Relaxed structures: Pnma Sb2Se3(100) on P-4m2 InGaAs2(100) [zincblende (110)]

1 cell of Sb2Se3(100) on 2 of InGaAs2(100), with [010] along [010]; the film is strained by +3.4% and +1.9% in the plane and −2.0% along its normal. The learned potential PET-MAD placed the film on the substrate, for up to three pairs of terminations. DFT then relaxed up to 6 Å on each side of the interface, with the rest of the substrate held and the rest of the film rigid, and the same atoms of each slab alone.

The interface (24 As, 12 Ga, 12 In, 16 Sb and 24 Se atoms), relaxed in r2SCAN+rVV10:
88
Lattice="4.1287 0 0 0 11.8581 0 0 0 61.44" pbc="T T F"
As 4.125 1.472 6.663
As 4.125 7.401 6.663
Ga 2.061 2.571 7.431
Ga 2.061 8.5 7.431
In 0.001 0.029 8.898
In 0.001 5.958 8.898
As 2.063 4.346 9.092
As 2.063 10.274 9.092
As 0.002 1.565 11.068
Ga 2.066 2.944 11.134
As 0.002 7.494 11.068
Ga 2.066 8.873 11.134
In 0 0 13.169
As 2.064 4.327 13.169
In 0 5.929 13.169
As 2.064 10.256 13.169
As 0 1.602 15.234
Ga 2.064 2.965 15.234
As 0 7.531 15.234
Ga 2.064 8.893 15.234
In 0 0 17.298
As 2.064 4.327 17.298
In 0 5.929 17.298
As 2.064 10.256 17.298
As 0 1.602 19.363
Ga 2.064 2.965 19.363
As 0 7.531 19.363
Ga 2.064 8.893 19.363
In 0 0 21.427
As 2.064 4.327 21.427
In 0 5.929 21.427
As 2.064 10.256 21.427
As 0 1.602 23.491
Ga 2.064 2.965 23.491
As 0 7.531 23.491
Ga 2.064 8.893 23.491
As 2.063 4.34 25.536
In 0 11.836 25.538
In 4.128 5.952 25.58
As 2.064 10.226 25.579
As 4.128 1.636 27.588
Ga 2.063 3.031 27.63
As 4.127 7.508 27.71
Ga 2.063 8.88 27.679
In 4.127 11.545 29.262
In 4.126 5.619 29.535
As 2.062 4.075 29.81
As 2.063 10.113 29.861
Se 4.108 6.752 32.119
Sb 2.041 8.46 32.683
Se 2.036 3.671 33.076
Se 4.094 10.57 33.925
Sb 4.1 4.445 34.596
Sb 2.032 0.672 34.902
Se 2.029 7.54 35.19
Se 4.102 2.193 36.095
Sb 4.028 9.253 36.202
Se 2.035 11.141 37.071
Se 0.035 5.273 38.027
Sb 2.098 3.496 38.787
Se 2.105 8.25 39.019
Se 0.036 1.562 39.817
Sb 0.041 6.903 40.125
Sb 2.098 11.033 40.842
Se 2.101 4.543 41.154
Se 0.034 9.711 41.968
Sb 0.04 2.598 42.192
Se 2.1 0.819 42.941
Se 0.035 6.748 43.893
Sb 2.097 8.522 44.66
Se 2.096 3.771 44.889
Se 0.034 10.452 45.7
Sb 0.032 5.119 45.994
Sb 2.103 0.98 46.73
Se 2.098 7.484 47.035
Se 0.038 2.312 47.844
Sb 0.03 9.422 48.074
Se 2.099 11.202 48.83
Se 0.035 5.273 49.775
Sb 2.082 3.473 50.565
Se 2.102 8.24 50.83
Se 0.045 1.582 51.556
Sb 0.036 6.823 51.903
Sb 2.1 10.799 52.72
Se 2.104 4.571 52.896
Sb 0.038 2.489 53.948
Se 0.035 9.616 53.943
Se 2.104 0.79 54.739

The strained slab of Pnma Sb2Se3(100) alone (16 Sb and 24 Se atoms), relaxed in r2SCAN+rVV10:
40
Lattice="4.1287 0 0 0 11.8581 0 0 0 35.84" pbc="T T F"
Se 0.024 6.754 6.653
Se 2.086 3.75 7.436
Sb 2.085 8.454 7.436
Se 0.02 10.507 8.472
Sb 0.021 4.924 8.673
Sb 2.086 0.936 9.44
Se 2.085 7.555 9.834
Se 0.022 2.356 10.497
Sb 4.125 9.45 10.822
Se 2.082 11.281 11.588
Se 0.039 5.287 12.501
Sb 2.102 3.51 13.261
Se 2.109 8.264 13.493
Se 0.04 1.576 14.291
Sb 0.045 6.917 14.599
Sb 2.102 11.047 15.316
Se 2.105 4.558 15.628
Se 0.038 9.725 16.442
Sb 0.044 2.612 16.666
Se 2.105 0.833 17.415
Se 0.04 6.762 18.367
Sb 2.101 8.536 19.134
Se 2.1 3.785 19.363
Se 0.038 10.466 20.174
Sb 0.036 5.133 20.468
Sb 2.107 0.994 21.203
Se 2.102 7.498 21.509
Se 0.042 2.326 22.318
Sb 0.034 9.436 22.548
Se 2.103 11.216 23.304
Se 0.039 5.287 24.249
Sb 2.086 3.487 25.039
Se 2.106 8.254 25.304
Se 0.049 1.596 26.03
Sb 0.04 6.837 26.377
Sb 2.105 10.813 27.194
Se 2.108 4.585 27.37
Sb 0.042 2.503 28.422
Se 0.04 9.63 28.417
Se 2.108 0.804 29.213

The interface (24 As, 12 Ga, 12 In, 16 Sb and 24 Se atoms), relaxed in r2SCAN+rVV10:
88
Lattice="4.1287 0 0 0 11.8581 0 0 0 61.44" pbc="T T F"
As 2.058 4.101 6.665
As 2.058 10.031 6.665
In 4.123 5.509 7.304
In 4.123 11.438 7.304
As 0 1.605 8.912
Ga 2.066 2.978 8.865
As 0 7.534 8.912
Ga 2.066 8.907 8.865
As 2.065 4.307 10.981
In 0.001 5.923 11.004
As 2.065 10.236 10.981
In 0.001 11.852 11.004
As 0 1.602 13.053
Ga 2.064 2.965 13.053
As 0 7.531 13.053
Ga 2.064 8.893 13.053
In 0 0 15.118
As 2.064 4.327 15.118
In 0 5.929 15.118
As 2.064 10.256 15.118
As 0 1.602 17.182
Ga 2.064 2.965 17.182
As 0 7.531 17.182
Ga 2.064 8.893 17.182
In 0 0 19.246
As 2.064 4.327 19.246
In 0 5.929 19.246
As 2.064 10.256 19.246
As 0 1.602 21.311
Ga 2.064 2.965 21.311
As 0 7.531 21.311
Ga 2.064 8.893 21.311
In 0 0 23.375
As 2.064 4.327 23.375
In 0 5.929 23.375
As 2.064 10.256 23.375
Ga 2.065 2.955 25.428
Ga 2.063 8.877 25.397
As 0 1.579 25.49
As 4.127 7.51 25.467
As 2.061 10.28 27.446
As 2.063 4.342 27.464
In 4.124 0.019 27.628
In 4.127 5.937 27.588
Ga 2.062 8.472 29.062
Ga 2.056 2.833 29.395
As 4.121 1.51 29.808
As 4.127 7.38 29.821
Se 2.043 4.362 31.536
Sb 4.105 2.84 32.526
Se 4.093 7.724 33.121
Se 2.017 0.866 33.879
Sb 2.028 7.085 34.696
Sb 4.092 10.857 34.887
Se 4.084 3.998 34.995
Sb 1.852 2.326 36.085
Se 2.039 9.328 36.136
Se 4.098 0.426 37.023
Se 2.242 6.193 38.032
Sb 0.176 7.97 38.793
Se 0.184 3.216 39.024
Se 2.243 9.904 39.822
Sb 2.248 4.563 40.131
Sb 0.176 0.433 40.847
Se 0.179 6.923 41.16
Se 2.241 1.755 41.973
Sb 2.247 8.868 42.197
Se 0.179 10.647 42.946
Se 2.243 4.719 43.898
Sb 0.176 2.944 44.665
Se 0.174 7.696 44.895
Se 2.241 1.014 45.705
Sb 2.239 6.348 46
Sb 0.181 10.486 46.735
Se 0.177 3.982 47.041
Se 2.245 9.155 47.849
Sb 2.237 2.044 48.079
Se 0.178 0.265 48.836
Se 2.242 6.193 49.781
Sb 0.161 7.993 50.57
Se 0.181 3.226 50.836
Se 2.252 9.884 51.561
Sb 2.243 4.643 51.908
Sb 0.179 0.667 52.726
Se 0.182 6.896 52.902
Se 2.243 1.851 53.948
Sb 2.245 8.977 53.954
Se 0.182 10.677 54.745
